Relaxed surfaces of CaFeF5 (P21/c)

Miller indices refer to the conventional cell with roughly a = 5.5 Å, b = 10.1 Å, c = 7.6 Å, beta = 110.0°. A slab's termination, or an adsorbate's site, needn't be the most stable one. Unless it was free, the lattice is the bulk crystal's, which may come from another functional.

A (001) slab (8 Ca, 40 F and 8 Fe atoms), relaxed in r2SCAN+U:
56
Lattice="5.4938 0 0 0 10.1179 0 0 0 29.2712" pbc="T T F"
F 3.37 8.889 7.639
F 3.165 6.266 8.207
Fe 4.496 7.591 8.38
F 0.253 6.203 8.471
F 0.438 8.827 8.491
F 0.613 2.978 8.713
Ca 1.819 4.85 9.325
Ca 2.186 9.849 9.384
F 3.903 1.116 9.561
F 3.631 3.735 9.932
F 3.804 8.152 10.098
Fe 5.033 2.507 10.202
F 0.879 1.111 10.654
F 0.589 3.931 11.098
F 2.088 6.228 11.143
F 1.764 8.887 11.502
Fe 3.223 7.617 11.921
F 4.501 2.044 12.136
F 4.677 6.457 12.099
F 4.161 9.082 12.616
Ca 0.498 0.211 12.82
Ca 0.846 5.249 12.934
F 2.731 4.103 13.201
F 2.15 1.482 13.55
F 2.34 7.073 13.573
Fe 3.644 2.579 13.813
F 5.134 3.812 14.236
F 4.693 1.119 14.575
F 0.799 8.998 14.697
F 0.357 6.305 15.034
Fe 1.848 7.539 15.458
F 3.152 3.044 15.698
F 3.342 8.635 15.721
F 2.76 6.014 16.069
Ca 4.645 4.869 16.338
Ca 4.994 9.907 16.453
F 1.332 1.035 16.655
F 0.991 8.073 17.136
F 0.815 3.66 17.171
Fe 2.269 2.501 17.35
F 3.728 1.231 17.769
F 3.403 3.89 18.128
F 4.902 6.187 18.173
F 4.613 9.007 18.617
Fe 0.459 7.61 19.069
F 1.687 1.966 19.173
F 1.86 6.381 19.339
F 1.59 9.001 19.71
Ca 3.305 0.269 19.887
Ca 3.673 5.268 19.947
F 4.879 7.139 20.559
F 5.053 1.291 20.778
F 5.237 3.915 20.803
Fe 0.994 2.527 20.891
F 2.326 3.852 21.062
F 2.121 1.23 21.632

A (001) slab (8 Ca, 40 F and 8 Fe atoms), relaxed in r2SCAN+U with the first 22 atoms held:
56
Lattice="5.4938 0 0 0 10.1179 0 0 0 29.1488" pbc="T T F"
F 3.428 3.929 12.05
F 4.985 6.189 12.103
F 4.636 8.908 12.47
Fe 0.617 7.632 12.792
F 2.063 6.475 13.067
F 1.882 2.047 13.242
F 1.59 9.102 13.443
Ca 3.407 0.202 13.829
Ca 3.72 5.261 13.9
F 0.042 4.043 14.285
F 5.244 7.106 14.487
F 5.064 1.416 14.662
Fe 1.016 2.573 14.937
F 2.49 3.849 15.258
F 2.141 1.13 15.626
F 3.698 8.988 15.678
F 3.349 6.269 16.046
Fe 4.824 7.545 16.368
F 0.775 8.702 16.643
F 0.595 3.012 16.817
F 0.303 6.075 17.019
Ca 2.12 4.857 17.405
F 2.741 2.648 6.519
Fe 3.8 2.54 7.914
F 5.105 3.779 8.202
F 4.421 0.906 8.42
F 0.976 8.935 8.54
F 0.382 6.394 9.152
F 2.928 5.938 9.337
Fe 1.885 7.506 9.289
F 3.023 3.035 9.593
F 3.459 8.478 9.606
Ca 4.694 4.895 10.23
Ca 5.056 9.83 10.239
F 1.242 1.1 10.647
F 1.158 8.126 10.991
F 0.851 3.698 11.148
Fe 2.271 2.498 11.366
F 3.723 1.188 11.598
Ca 2.488 9.864 17.471
F 4.312 0.982 17.664
F 4.045 8.038 18.167
F 3.679 3.587 18.278
Fe 5.149 2.451 18.471
F 1.284 1.254 18.711
F 0.782 3.966 19.098
F 2.602 6.139 19.254
F 2.37 9.101 19.862
F 4.708 1.848 20.224
Fe 3.708 7.615 20.154
F 5.104 6.328 20.498
Ca 0.995 0.686 20.812
F 4.884 9.006 20.8
Ca 1.428 5.032 20.894
F 1.515 2.816 21.54
F 2.697 6.909 21.625

A (10-4) slab (24 Ca, 120 F and 24 Fe atoms), relaxed in r2SCAN+U:
168
Lattice="10.1179 0 0 0 20.6774 0 0 0 26.9956" pbc="T T F"
F 1.189 1.769 7.374
F 6.276 18.984 7.447
F 3.769 1.737 7.503
F 8.864 19.047 7.452
F 8.849 16.341 7.625
F 1.177 4.423 7.72
F 8.062 1.576 7.841
F 2.945 19.2 7.828
Fe 2.475 3.087 7.908
Fe 7.598 17.683 7.916
Ca 9.843 0.254 8.043
Ca 4.758 20.499 8.023
F 3.859 4.3 8.203
F 6.199 16.482 8.256
F 3.988 7.103 9.21
F 6.443 3.51 9.337
F 1.056 17.502 9.282
F 8.917 11.161 9.429
F 6.27 13.652 9.368
F 8.878 13.867 9.406
F 6.142 0.742 9.507
F 1.406 6.881 9.534
Fe 7.603 2.073 9.631
F 3.826 9.731 9.622
Fe 2.491 18.681 9.616
F 1.16 20.18 9.594
Ca 5.265 5.372 9.728
F 7.077 6.757 9.722
F 2.982 14.015 9.683
Ca 9.878 15.765 9.706
F 3.704 17.264 9.745
F 1.98 3.06 9.758
F 9.088 3.234 9.802
Ca 0.263 5.031 9.79
Fe 2.651 8.295 9.804
Fe 7.663 12.46 9.819
Ca 4.857 15.337 9.751
F 8.189 17.649 9.75
F 8.886 0.584 10.082
F 1.215 9.457 10.088
F 3.916 19.999 10.058
F 6.373 11.178 10.265
F 4.091 2.06 11.263
F 3.763 4.682 11.35
F 1.079 12.366 11.327
F 6.244 16.308 11.298
F 6.449 19.061 11.335
F 9.029 5.922 11.358
F 8.672 8.664 11.39
F 1.153 15.047 11.367
Fe 7.507 7.198 11.532
Ca 9.94 10.507 11.475
Fe 2.521 13.565 11.487
Ca 5.295 0.243 11.648
F 7.085 1.929 11.58
Fe 2.59 3.125 11.635
Ca 4.883 10.246 11.607
F 8.295 12.406 11.648
Fe 7.619 17.632 11.648
F 2.05 18.819 11.58
F 3.147 8.248 11.653
Ca 0.229 20.53 11.711
F 1.119 4.391 11.831
F 6.029 8.327 11.837
F 3.741 12.165 11.753
F 3.96 14.899 11.844
F 8.899 16.141 11.786
F 6.231 5.665 11.862
F 1.512 1.64 11.988
F 9.063 18.758 12.051
F 1.107 7.096 13.024
F 6.492 13.886 13.012
F 8.97 0.854 13.238
F 8.68 3.584 13.245
F 4.102 17.571 13.195
F 1.178 9.762 13.252
F 6.254 11.133 13.295
F 3.828 20.191 13.272
Fe 7.523 2.152 13.51
F 3.085 3.424 13.501
Ca 4.838 5.112 13.529
Ca 9.86 5.441 13.493
F 8.002 6.957 13.513
Fe 2.467 8.317 13.493
Fe 7.652 12.476 13.503
F 2.115 13.836 13.483
Ca 0.258 15.352 13.501
Ca 5.279 15.681 13.466
F 7.032 17.369 13.494
Fe 2.593 18.641 13.485
F 6.288 0.602 13.723
F 3.864 9.66 13.702
F 8.941 11.031 13.744
F 6.014 3.222 13.802
F 1.436 17.209 13.751
F 1.146 19.939 13.757
F 3.627 6.908 13.985
F 9.011 13.696 13.973
F 1.055 2.034 14.945
F 8.605 19.153 15.008
F 3.885 15.129 15.134
F 1.218 4.652 15.21
F 6.157 5.895 15.151
F 6.378 8.628 15.245
F 4.089 12.466 15.16
F 8.997 16.402 15.165
Ca 9.887 0.263 15.283
Fe 2.498 3.161 15.347
F 1.823 8.387 15.349
F 6.97 12.545 15.343
Ca 4.821 20.55 15.347
F 8.066 1.974 15.416
Ca 5.235 10.548 15.389
Fe 7.527 17.668 15.361
F 3.031 18.864 15.416
Fe 7.597 7.227 15.509
Ca 0.179 10.285 15.52
Fe 2.61 13.595 15.464
F 8.964 5.745 15.628
F 1.446 12.129 15.606
F 1.088 14.871 15.637
F 6.353 16.111 15.646
F 3.668 1.732 15.661
F 3.873 4.485 15.698
F 9.04 8.426 15.669
F 6.026 18.733 15.733
F 3.745 9.615 16.73
F 6.2 0.794 16.937
F 8.902 11.335 16.906
F 1.23 20.208 16.913
F 1.927 3.144 17.245
Ca 5.26 5.457 17.244
Fe 2.456 8.333 17.177
Fe 7.467 12.498 17.192
Ca 9.854 15.761 17.205
F 1.029 17.559 17.194
F 8.136 17.733 17.237
F 6.414 3.53 17.251
Ca 0.238 5.028 17.289
F 7.136 6.776 17.313
F 3.039 14.037 17.274
Ca 4.852 15.421 17.267
F 8.956 0.612 17.402
Fe 7.626 2.112 17.379
F 6.291 11.062 17.375
Fe 2.514 18.72 17.364
F 8.713 13.91 17.465
F 3.974 20.052 17.489
F 1.241 6.924 17.589
F 3.849 7.142 17.631
F 1.201 9.631 17.568
F 9.061 3.29 17.714
F 3.674 17.283 17.658
F 6.13 13.692 17.785
F 3.918 4.31 18.739
F 6.257 16.493 18.793
Ca 5.359 0.294 18.972
Ca 0.274 20.539 18.952
Fe 2.519 3.11 19.079
Fe 7.642 17.707 19.088
F 7.171 1.592 19.168
F 2.055 19.217 19.155
F 8.939 16.37 19.275
F 1.268 4.451 19.371
F 1.253 1.745 19.544
F 3.84 1.809 19.55
F 6.348 19.057 19.493
F 8.927 19.024 19.622

A (011) slab (8 Ca, 40 F and 8 Fe atoms), relaxed in r2SCAN+U:
56
Lattice="5.4938 0 0 -2.5741 12.3903 0 0 0 26.7174" pbc="T T F"
F -2.328 11.414 6.843
F -0.023 1.461 8.174
F 0.766 7.526 8.224
F 2.157 5.042 8.268
Fe 2.488 11.996 8.384
F 0.965 10.903 8.515
Ca 0.852 3.381 9.045
F 3.365 7.761 9.063
Ca -0.394 9.161 9.189
Fe 1.914 6.569 9.394
F -1.777 11.014 9.482
F 2.639 2.388 9.803
F 0.353 5.404 10.045
F 4.521 0.274 10.255
F 1.11 7.999 10.692
F -0.457 2.961 10.829
F 2.861 5.756 10.837
Fe 3.605 1.665 11.284
F -0.813 9.56 11.48
F 2.143 0.579 11.71
Ca -2.079 11.486 11.781
Ca -0.868 5.034 11.952
F 1.603 10.292 12.164
F 3.105 3.126 12.525
Fe 0.675 8.685 12.477
F 4.717 0.922 12.694
F -0.476 7.136 12.763
F 0.808 4.456 13.31
F 2.113 7.936 13.408
F 3.398 5.255 13.956
F -1.797 11.47 14.026
Fe 2.246 3.707 14.242
F -0.184 9.266 14.194
F 1.317 2.101 14.555
Ca 3.789 7.358 14.767
Ca 5 0.906 14.939
F 0.778 11.813 15.009
F 3.733 2.832 15.239
Fe -0.683 10.727 15.435
F 0.06 6.637 15.882
F 3.378 9.431 15.89
F 1.811 4.393 16.027
F -1.6 12.118 16.464
F 2.568 6.988 16.674
F 0.282 10.004 16.915
F 4.7 1.379 17.24
Fe 1.007 5.824 17.325
Ca 3.315 3.232 17.529
F -0.444 4.632 17.655
Ca 2.069 9.011 17.674
F 1.959 1.488 18.203
Fe 0.436 0.395 18.336
F 2.154 4.866 18.494
F 0.764 7.35 18.45
F 2.945 10.93 18.545
F 5.258 0.973 19.881
